Relaxed structures: R-3c Al2O3(01-12) on Pnma GdAlO3(110)

2 cells of Al2O3(01-12) on 1 of GdAlO3(110), with [01-1-1] along [001]; the film is strained by +1.9% and −4.3% in the plane and +1.3% along its normal. The learned potential PET-MAD placed the film on the substrate, for up to three pairs of terminations. DFT then relaxed up to 6 Å on each side of the interface, with the rest of the substrate held and the rest of the film rigid, and the same atoms of each slab alone.

The strained slab of R-3c Al2O3(01-12) alone (40 Al and 60 O atoms), relaxed in r2SCAN+rVV10:
100
Lattice="5.2143 0 0 0 9.0917 0 0 0 30.24" pbc="T T F"
O 1.638 2.052 7.029
O 4.246 2.876 7.029
O 1.638 6.598 7.029
O 4.246 7.422 7.029
Al 3.312 1.448 7.44
Al 0.705 3.481 7.44
Al 3.312 5.994 7.44
Al 0.705 8.027 7.44
O 4.859 0.457 8.001
O 2.251 4.473 8.001
O 4.859 5.003 8.001
O 2.251 9.018 8.001
Al 1.133 1.301 8.77
Al 3.74 3.629 8.77
Al 1.133 5.846 8.77
Al 3.741 8.175 8.77
O 2.948 2.038 9.198
O 0.341 2.892 9.198
O 2.948 6.583 9.198
O 0.341 7.438 9.198
O 1.218 0.621 10.499
O 3.825 4.308 10.499
O 1.218 5.167 10.499
O 3.825 8.854 10.499
Al 3.005 1.337 10.88
Al 0.398 3.592 10.88
Al 3.005 5.883 10.88
Al 0.398 8.138 10.88
O 4.501 2.191 11.608
O 1.893 2.739 11.608
O 4.501 6.737 11.608
O 1.893 7.284 11.608
Al 0.781 1.337 12.324
Al 3.389 3.592 12.325
Al 0.781 5.883 12.324
Al 3.389 8.138 12.325
O 2.572 0.627 12.677
O 5.181 4.301 12.679
O 2.572 5.173 12.677
O 5.181 8.847 12.679
O 0.861 2.03 14.036
O 3.466 2.899 14.036
O 0.861 6.576 14.036
O 3.466 7.445 14.036
Al 2.647 1.318 14.389
Al 0.043 3.61 14.39
Al 2.647 5.864 14.389
Al 0.043 8.156 14.39
O 4.144 0.465 15.114
O 1.534 4.463 15.117
O 4.144 5.011 15.114
O 1.534 9.009 15.117
Al 0.423 1.319 15.844
Al 3.029 3.61 15.842
Al 0.423 5.865 15.844
Al 3.029 8.156 15.842
O 2.214 2.028 16.197
O 4.82 2.9 16.195
O 2.214 6.574 16.197
O 4.82 7.446 16.195
O 0.499 0.626 17.555
O 3.109 4.303 17.554
O 0.499 5.172 17.555
O 3.109 8.849 17.554
Al 2.291 1.337 17.908
Al 4.895 3.591 17.907
Al 2.291 5.883 17.908
Al 4.895 8.137 17.907
O 3.782 2.19 18.635
O 1.178 2.738 18.632
O 3.782 6.736 18.635
O 1.178 7.284 18.632
Al 0.067 1.338 19.36
Al 2.674 3.591 19.36
Al 0.067 5.883 19.36
Al 2.674 8.137 19.36
O 1.852 0.619 19.734
O 4.459 4.309 19.735
O 1.852 5.165 19.734
O 4.459 8.855 19.735
O 0.128 2.039 21.039
O 2.733 2.889 21.038
O 0.128 6.585 21.039
O 2.733 7.435 21.038
Al 1.939 1.298 21.467
Al 4.546 3.63 21.467
Al 1.939 5.844 21.467
Al 4.546 8.176 21.467
O 3.424 0.455 22.242
O 0.818 4.472 22.242
O 3.424 5 22.242
O 0.818 9.018 22.242
Al 4.973 1.448 22.797
Al 2.365 3.478 22.797
Al 4.973 5.994 22.797
Al 2.365 8.024 22.797
O 1.429 2.051 23.212
O 4.037 2.874 23.211
O 1.429 6.597 23.212
O 4.037 7.42 23.211

The interface (58 Al, 18 Gd and 114 O atoms), relaxed in r2SCAN+rVV10:
190
Lattice="5.2143 0 0 0 9.0917 0 0 0 50.4" pbc="T T F"
O 2.391 8.604 6.611
Gd 2.767 1.612 6.835
O 4.97 1.577 7.012
O 3.52 3.736 7.226
Al 5.059 3.148 8.007
Al 2.582 7.735 8.062
O 1.564 2.241 8.618
Gd 0.101 0.332 8.839
O 0.46 4.661 8.814
O 3.606 6.56 8.886
O 1.079 7.408 8.96
O 3.093 0.092 9.077
Gd 2.656 4.477 9.092
O 4.163 2.474 9.45
Al 5.199 6.157 9.869
Al 2.625 1.638 10.11
O 1.114 0.729 10.78
O 2.176 3.189 11.047
O 4.111 5.033 11.036
Gd 2.553 7.779 10.976
O 1.485 5.794 11.095
O 4.778 7.616 11.162
Gd 5.177 3.042 11.348
O 3.688 0.993 11.504
Al 2.608 4.659 12.138
Al 5.198 0.088 12.172
O 1.489 8.292 12.912
Gd 0.05 6.279 13.065
O 0.397 1.655 13.174
O 3.725 3.526 13.221
O 1.118 4.235 13.26
O 3.004 6.106 13.307
Gd 2.657 1.483 13.416
O 4.096 8.561 13.569
Al 0 3.115 14.315
Al 2.607 7.661 14.315
O 1.118 6.76 15.061
Gd 2.558 4.747 15.214
O 2.21 0.123 15.323
O 4.096 1.994 15.369
O 1.489 2.703 15.409
O 4.817 4.574 15.456
Gd 5.165 9.042 15.565
O 3.725 7.029 15.718
Al 2.607 1.583 16.464
Al 0 6.128 16.464
O 1.489 5.228 17.21
Gd 0.05 3.215 17.363
O 3.725 0.462 17.518
O 0.397 7.683 17.471
O 1.118 1.171 17.558
O 3.004 3.042 17.605
Gd 2.657 7.51 17.713
O 4.096 5.497 17.866
Al 0 0.051 18.613
Al 2.607 4.596 18.613
O 1.118 3.696 19.358
Gd 2.558 1.682 19.511
O 2.21 6.151 19.62
O 4.096 8.022 19.667
O 1.489 8.73 19.707
O 4.817 1.51 19.753
Gd 5.165 5.978 19.862
O 3.725 3.964 20.015
Al 5.198 3.046 20.729
Al 2.608 7.62 20.778
O 1.401 2.129 21.541
Gd 0.029 0.055 21.778
O 0.386 4.585 21.84
O 3.772 6.493 21.785
O 1.151 7.148 21.848
Gd 2.642 4.558 21.903
O 2.961 9.073 21.887
O 4.011 2.511 22.051
Al 2.634 1.55 22.784
Al 0.007 6.151 23.017
O 1.279 0.74 23.825
O 2.239 3.143 23.847
O 4.821 7.736 23.848
Gd 5.194 2.947 23.92
O 4.127 4.981 24.009
Gd 2.528 7.813 24.02
O 3.914 1.043 24.067
O 1.551 5.738 24.052
Al 2.623 4.623 24.831
Al 5.086 9.043 25.154
Gd 2.521 1.586 25.793
O 1.258 8.283 25.963
O 0.08 1.828 26.138
O 3.654 8.605 26.148
O 2.626 3.761 26.289
Al 2.379 8.241 27.416
O 4.572 4.988 27.719
O 1.961 6.005 27.704
O 2.015 1.022 27.809
Al 0.341 2.026 27.947
Al 2.837 4.379 27.94
Al 0.175 6.454 28.144
O 3.953 2.74 28.603
O 3.837 7.496 28.619
O 1.351 3.358 28.654
O 1.102 7.934 28.744
Al 2.49 1.846 29.431
Al 5.01 4.187 29.42
Al 2.405 6.543 29.496
Al 4.906 8.725 29.625
O 0.563 1.223 29.765
O 3.207 4.922 29.823
O 0.599 5.775 29.878
O 3.309 0.398 30
O 2.302 2.622 31.154
O 4.91 3.488 31.152
O 2.321 7.182 31.203
O 4.927 8.003 31.257
Al 0.525 1.917 31.512
Al 3.131 4.196 31.522
Al 0.532 6.432 31.583
Al 3.121 8.765 31.612
O 1.624 0.516 32.285
O 4.263 1.067 32.329
O 1.639 5.049 32.288
O 4.24 5.594 32.289
Al 2.747 1.908 33.019
Al 0.14 4.2 33.018
Al 2.747 6.454 33.019
Al 0.14 8.746 33.018
O 0.955 2.617 33.373
O 3.564 3.489 33.371
O 0.955 7.163 33.373
O 3.564 8.035 33.371
O 0.061 0.347 34.729
O 2.67 1.215 34.73
O 0.061 4.893 34.729
O 2.67 5.761 34.73
Al 0.879 1.926 35.084
Al 3.489 4.18 35.083
Al 0.879 6.472 35.084
Al 3.489 8.726 35.083
O 4.602 2.779 35.81
O 1.992 3.327 35.808
O 4.602 7.325 35.81
O 1.992 7.873 35.808
Al 3.107 1.927 36.536
Al 0.499 4.181 36.538
Al 3.107 6.473 36.536
Al 0.499 8.727 36.538
O 3.922 0.344 36.891
O 1.316 1.216 36.889
O 3.922 4.89 36.891
O 1.316 5.762 36.889
O 3.027 2.62 38.248
O 0.423 3.488 38.248
O 3.027 7.166 38.248
O 0.423 8.034 38.248
Al 1.241 1.907 38.601
Al 3.845 4.199 38.602
Al 1.241 6.453 38.601
Al 3.845 8.745 38.602
O 2.354 0.506 39.329
O 4.958 1.054 39.326
O 2.354 5.052 39.329
O 4.958 5.6 39.326
Al 3.462 1.907 40.054
Al 0.855 4.2 40.054
Al 3.462 6.453 40.054
Al 0.855 8.746 40.054
O 1.677 2.626 40.429
O 4.284 3.481 40.428
O 1.677 7.171 40.429
O 4.284 8.027 40.428
O 0.794 0.355 41.733
O 3.403 1.206 41.732
O 0.794 4.901 41.733
O 3.403 5.751 41.732
Al 1.59 1.947 42.161
Al 4.197 4.16 42.161
Al 1.59 6.493 42.161
Al 4.197 8.706 42.161
O 0.103 2.788 42.936
O 2.712 3.317 42.936
O 0.103 7.334 42.936
O 2.712 7.863 42.936
Al 3.771 1.794 43.491
Al 1.163 4.31 43.491
Al 3.771 6.34 43.491
Al 1.163 8.856 43.491
O 4.707 0.368 43.906
O 2.099 1.191 43.905
O 4.707 4.914 43.906
O 2.099 5.737 43.905
